Relaxed structures: P6/mmm YGa2(0001) on Fm-3m CoSi2(111)

3 cells of YGa2(0001) on 4 of CoSi2(111), with [01-10] along [10-1]; the film is strained by +4.1% and +4.1% in the plane and −5.7% along its normal. The learned potential PET-MAD placed the film on the substrate, for up to three pairs of terminations. DFT then relaxed up to 6 Å on each side of the interface, with the rest of the substrate held and the rest of the film rigid, and the same atoms of each slab alone.

The interface (16 Co, 18 Ga, 32 Si and 9 Y atoms), relaxed in r2SCAN+rVV10:
75
Lattice="7.5065 0 0 -3.7533 6.5009 0 0 0 35.84" pbc="T T F"
Si -0.005 2.168 6.926
Si 3.748 2.168 6.926
Si -1.882 5.418 6.926
Si 1.871 5.418 6.926
Co 1.873 3.248 7.543
Co 5.626 3.248 7.543
Co -0.004 6.499 7.543
Co 3.749 6.499 7.543
Si 1.873 1.083 8.32
Si 5.626 1.083 8.32
Si -0.004 4.333 8.32
Si 3.749 4.333 8.32
Si 3.75 0.002 9.844
Si 7.504 0.002 9.844
Si 1.874 3.252 9.844
Si 5.627 3.252 9.844
Co 1.87 1.084 10.617
Co 5.623 1.084 10.617
Co -0.007 4.334 10.617
Co 3.747 4.334 10.617
Si -0.003 2.168 11.383
Si 3.75 2.168 11.383
Si -1.88 5.418 11.383
Si 1.873 5.418 11.383
Si 1.878 1.076 12.912
Si 5.636 1.082 12.912
Si 0 4.33 12.919
Si 3.75 4.332 12.912
Co 0.01 2.158 13.684
Co 3.755 2.163 13.676
Co -1.887 5.408 13.683
Co 1.876 5.424 13.682
Si 5.635 3.238 14.434
Si 1.881 3.257 14.435
Si -0.013 6.497 14.432
Si 3.751 6.498 14.472
Si 0.018 2.139 15.94
Si 3.749 2.163 15.943
Si -1.913 5.408 15.94
Si 1.883 5.444 15.938
Co -0.055 6.484 16.747
Co -1.844 3.207 16.752
Co 1.889 3.296 16.751
Co 3.749 6.496 16.848
Si -0.003 4.33 17.297
Si 5.512 1.044 17.352
Si 1.9 1.193 17.353
Si 3.836 4.251 17.351
Y -0.258 2.178 19.179
Y 1.986 5.179 19.182
Y -1.735 5.628 19.188
Ga 3.744 2.142 21.336
Ga 3.744 6.483 21.34
Ga -0.008 4.316 21.368
Ga 4.959 4.268 21.75
Ga 4.973 0.031 21.762
Ga 1.298 2.136 21.759
Y 6.26 2.144 23.458
Y 2.492 4.329 23.457
Y -1.273 6.466 23.464
Ga 1.242 2.146 25.372
Ga 3.745 2.145 25.387
Ga -0.009 4.312 25.387
Ga 4.995 4.313 25.372
Ga 1.242 6.48 25.372
Ga 3.745 6.479 25.387
Y 6.245 2.145 27.347
Y 2.492 4.312 27.347
Y -1.261 6.479 27.347
Ga 1.237 2.144 29.005
Ga 3.74 2.144 29.004
Ga -0.014 4.311 29.004
Ga 4.99 4.311 29.005
Ga 1.237 6.478 29.005
Ga 3.74 6.478 29.004

The strained slab of P6/mmm YGa2(0001) alone (18 Ga and 9 Y atoms), relaxed in r2SCAN+rVV10:
27
Lattice="7.5065 0 0 -3.7533 6.5009 0 0 0 22.4" pbc="T T F"
Y 6.242 2.13 6.663
Y 2.489 4.299 6.663
Y -1.264 6.464 6.663
Ga 1.237 2.13 8.314
Ga 3.74 2.132 8.305
Ga -0.013 4.299 8.306
Ga 4.99 4.297 8.316
Ga 1.237 6.464 8.316
Ga 3.74 6.466 8.307
Y 6.243 2.131 10.323
Y 2.49 4.298 10.323
Y -1.264 6.465 10.323
Ga 1.239 2.131 12.155
Ga 3.742 2.131 12.171
Ga -0.011 4.298 12.171
Ga 4.993 4.298 12.155
Ga 1.239 6.465 12.155
Ga 3.742 6.465 12.171
Y 6.243 2.13 14.13
Y 2.489 4.298 14.13
Y -1.264 6.464 14.13
Ga 1.234 2.13 15.789
Ga 3.737 2.129 15.788
Ga -0.017 4.296 15.788
Ga 4.987 4.296 15.789
Ga 1.234 6.463 15.789
Ga 3.737 6.463 15.788

The interface (16 Co, 18 Ga, 32 Si and 9 Y atoms), relaxed in r2SCAN+rVV10:
75
Lattice="7.5065 0 0 -3.7533 6.5009 0 0 0 35.84" pbc="T T F"
Si -0.005 2.168 6.998
Si 3.748 2.168 6.998
Si -1.882 5.418 6.998
Si 1.871 5.418 6.998
Co 1.873 3.248 7.615
Co 5.626 3.248 7.615
Co -0.004 6.499 7.615
Co 3.749 6.499 7.615
Si 1.873 1.083 8.392
Si 5.626 1.083 8.392
Si -0.004 4.333 8.392
Si 3.749 4.333 8.392
Si 3.75 0.002 9.916
Si 7.504 0.002 9.916
Si 1.874 3.252 9.916
Si 5.627 3.252 9.916
Co 1.87 1.084 10.688
Co 5.623 1.084 10.688
Co -0.007 4.334 10.688
Co 3.747 4.334 10.688
Si -0.003 2.168 11.456
Si 3.75 2.168 11.456
Si -1.88 5.418 11.456
Si 1.873 5.418 11.456
Si 1.853 1.096 12.981
Si 5.655 1.093 12.978
Si 0.003 4.306 12.978
Si 3.758 4.33 12.964
Co -0.001 2.166 13.835
Co 3.754 2.189 13.759
Co -1.897 5.404 13.759
Co 1.902 5.401 13.754
Si 0.003 6.498 14.303
Si 7.505 0 14.558
Si 1.875 3.25 14.558
Si 5.628 3.25 14.557
Si 3.748 2.236 16.015
Si -1.942 5.385 16.015
Si 1.93 5.384 16.011
Si -0.004 2.167 16.128
Co 3.749 0 16.48
Co 1.903 3.269 16.983
Co 5.594 3.269 16.986
Co 3.748 6.465 16.983
Si 1.951 1.038 17.293
Si 5.547 1.038 17.291
Si -0.004 4.425 17.291
Si 3.748 4.335 17.575
Ga 2.484 2.202 19.442
Ga 5.013 2.203 19.442
Ga -1.28 4.305 19.44
Ga 1.271 4.304 19.445
Ga -2.543 6.495 19.444
Ga 2.537 6.496 19.443
Y 0.002 6.498 21.215
Y -0.005 2.167 21.322
Y 3.743 4.338 21.275
Ga 1.244 4.338 23.246
Ga 1.25 0.001 23.253
Ga 6.247 0.001 23.27
Ga 2.498 2.164 23.279
Ga 4.999 2.165 23.253
Ga -1.255 4.335 23.279
Y 3.749 0.001 25.194
Y -0.004 2.167 25.194
Y 3.749 4.334 25.194
Ga 1.242 0.003 27.176
Ga 6.247 0.003 27.16
Ga 2.494 2.17 27.16
Ga 4.996 2.17 27.176
Ga -1.26 4.337 27.16
Ga 1.242 4.337 27.176
Y 3.74 0.002 28.895
Y -0.013 2.169 28.895
Y 3.74 4.336 28.895

The strained slab of P6/mmm YGa2(0001) alone (18 Ga and 9 Y atoms), relaxed in r2SCAN+rVV10:
27
Lattice="7.5065 0 0 -3.7533 6.5009 0 0 0 22.4" pbc="T T F"
Ga 2.501 2.165 6.718
Ga 5.004 2.166 6.728
Ga -1.252 4.332 6.717
Ga 1.251 4.333 6.729
Ga -2.502 6.5 6.729
Ga 2.501 6.499 6.712
Y -0.002 2.164 8.295
Y 3.752 4.333 8.295
Y 0 6.499 8.295
Ga 1.251 4.333 10.248
Ga 2.501 2.164 10.276
Ga 5.004 2.166 10.252
Ga -1.252 4.331 10.278
Ga -2.503 6.5 10.25
Ga 2.501 6.498 10.286
Y -0.001 2.165 12.108
Y 3.753 4.332 12.108
Y -0.001 6.499 12.108
Ga 1.246 0.001 14.09
Ga 6.251 0 14.074
Ga 2.497 2.167 14.074
Ga 4.999 2.168 14.09
Ga -1.256 4.334 14.074
Ga 1.246 4.335 14.09
Y 3.744 0 15.808
Y -0.01 2.167 15.808
Y 3.744 4.333 15.808
